Relaxed structures from a DFT study of interstitial O in amorphous In2O3

They can include metastable forms and reference structures, such as a clean host or a free molecule. Learned potentials proposed many of the starting structures, and made any amorphous part.

A periodic cell (In72O109, charge -2), relaxed in HSE06:
181
Lattice="13.5936 0 0 0 13.5936 0 0 0 13.5936" pbc="T T T"
O 9.816 4.45 0.012
In 10.814 8.906 0.187
O 3.469 11.558 0.212
O 0.113 12.378 0.201
O 3.747 2.873 0.259
In 11.673 12.999 0.328
O 8.336 11.85 0.483
In 7.3 10.153 0.556
O 1.16 6.676 0.74
In 5.713 7.28 0.711
O 12.768 4.629 0.766
O 4.023 8.569 0.772
O 9.692 0.377 0.935
O 12.1 1.492 0.934
In 7.961 4.745 1.034
O 11.894 7.178 1.09
O 5.657 0.559 1.268
In 4.669 4.458 1.289
O 13.52 9.684 1.483
O 2.594 0.209 1.564
In 0.484 0.959 1.573
In 10.936 5.365 1.571
In 2.327 9.877 1.558
O 1.421 2.774 1.751
O 7.011 8.53 1.8
In 1.049 4.723 1.855
In 4.393 12.48 1.871
In 10.158 2.128 1.968
O 8.188 2.879 2.117
O 6.242 5.67 2.065
O 9.149 6.281 2.115
O 10.313 9.456 2.118
O 5.977 10.978 2.192
In 0.003 7.662 2.291
In 9.191 12.302 2.284
In 3.28 2.005 2.365
O 3.045 5.225 2.372
O 11.29 12.173 2.368
O 5.052 2.957 2.819
In 6.649 1.654 2.857
O 10.876 3.829 2.937
In 12.113 10.261 2.916
In 8.893 8.144 2.959
O 3.119 11.089 3
O 1.86 8.44 3.157
O 7.973 0.053 3.388
O 0.119 0.342 3.432
O 0.517 5.935 3.492
In 5.692 9.161 3.462
O 8.442 10.915 3.709
O 4.884 13.198 3.84
O 10.614 1.217 3.92
In 2.739 6.602 3.944
O 4.666 7.389 3.893
In 6.64 12.057 4.02
In 6.313 6.053 4.121
O 12.74 8.502 4.057
In 11.97 13.15 4.17
O 2.734 2.217 4.338
O 13.425 3.111 4.328
O 7.293 7.978 4.357
O 13.053 11.239 4.509
In 11.344 3.071 4.805
O 9.922 8.58 4.858
In 3.576 11.877 4.912
In 0.935 1.452 5.026
In 1.035 9.153 4.978
O 5.402 10.523 4.994
O 8.104 5.557 5.145
In 8.95 0.709 5.242
O 7.084 1.809 5.263
O 5.61 4.506 5.31
In 0.314 4.845 5.34
O 2.453 4.994 5.443
In 9.4 10.571 5.544
O 10.335 12.465 5.474
In 3.957 3.304 5.558
O 2.026 13.217 5.614
O 9.55 2.88 5.924
In 11.676 8.051 5.899
O 12.792 0.194 6.043
In 7.517 3.776 5.975
O 2.108 7.574 5.999
O 2.136 10.593 6.006
O 7.188 12.556 6.032
In 8.51 7.374 6.114
In 0.45 11.964 6.217
O 12.292 3.818 6.537
O 13.067 6.42 6.488
O 4.462 1.555 6.592
O 13.22 9.287 6.681
O 7.93 9.536 6.722
In 6.196 0.607 6.865
O 10.404 6.843 7.023
In 6.224 10.875 6.987
O 4.411 12.167 6.983
O 1.388 1.917 7.098
In 3.109 5.956 7.233
O 9.22 0.52 7.318
O 10.528 10.077 7.317
In 2.92 0.39 7.373
In 11.241 13.219 7.401
O 3.92 4.106 7.569
In 0.65 7.762 7.715
In 11.707 5.34 7.839
O 7.544 6.919 7.9
In 3.179 10.55 7.936
In 9.627 2.607 8.044
O 12.963 11.875 8.001
O 7.686 3.608 8.094
In 13.378 2.363 8.248
O 5.07 9.637 8.199
O 11.46 1.614 8.296
In 8.893 9.722 8.612
In 12.184 10.038 8.649
O 2.205 12.328 8.62
O 1.618 6.212 8.742
O 4.177 6.95 8.668
O 7.517 11.393 8.73
O 1.873 9.179 8.803
O 6.728 0.757 8.878
In 5.973 7.837 8.924
O 13.155 4.252 9.046
O 10.181 4.494 9.019
O 12.549 7.995 9.021
O 3.677 1.046 9.19
In 8.231 5.431 9.208
In 8.503 13.219 9.156
In 4.042 3.047 9.255
O 10.575 12.614 9.337
In 0.458 12.497 9.842
O 13.368 0.85 9.91
O 9.221 1.527 9.954
In 2.68 7.676 9.971
O 7.457 9.012 10.029
O 10.438 9.602 10.07
In 7.286 2.312 10.284
In 11.299 1.08 10.426
In 0.899 4.942 10.41
O 6.608 6.432 10.428
O 2.482 3.557 10.457
In 3.622 13.104 10.47
O 5.466 3.276 10.748
O 9.514 6.658 10.721
In 11.359 7.655 10.653
In 6.729 10.901 10.712
O 12.836 10.993 10.7
O 4.736 11.431 10.791
O 8.137 4.161 10.982
In 10.672 11.417 11.165
O 8.448 12.068 11.156
O 1.912 12.245 11.328
O 12.021 5.764 11.398
In 10.213 4.532 11.471
O 1.434 6.732 11.487
O 3.866 8.305 11.48
O 11.404 2.798 11.613
In 7.963 7.706 11.667
In 6.142 4.977 11.871
O 10.74 13.39 12.048
O 7.099 1.085 12.058
O 3.672 0.802 12.168
In 2.355 2.665 12.328
O 0.775 4.141 12.375
O 12.353 8.429 12.361
In 4.021 10.134 12.411
O 6.163 9.833 12.488
In 13.489 10.362 12.806
In 8.603 13.477 12.764
O 0.852 1.364 12.998
In 13.214 6.373 12.956
O 8.895 8.963 13.031
In 5.427 1.72 13.137
In 12.835 2.901 13.072
O 7.223 6.398 13.133
In 2.776 7.31 13.082
O 1.808 9.499 13.107
O 11.369 10.916 13.144
O 4.432 5.906 13.229
In 2.078 13.113 13.179
O 6.331 3.714 13.566
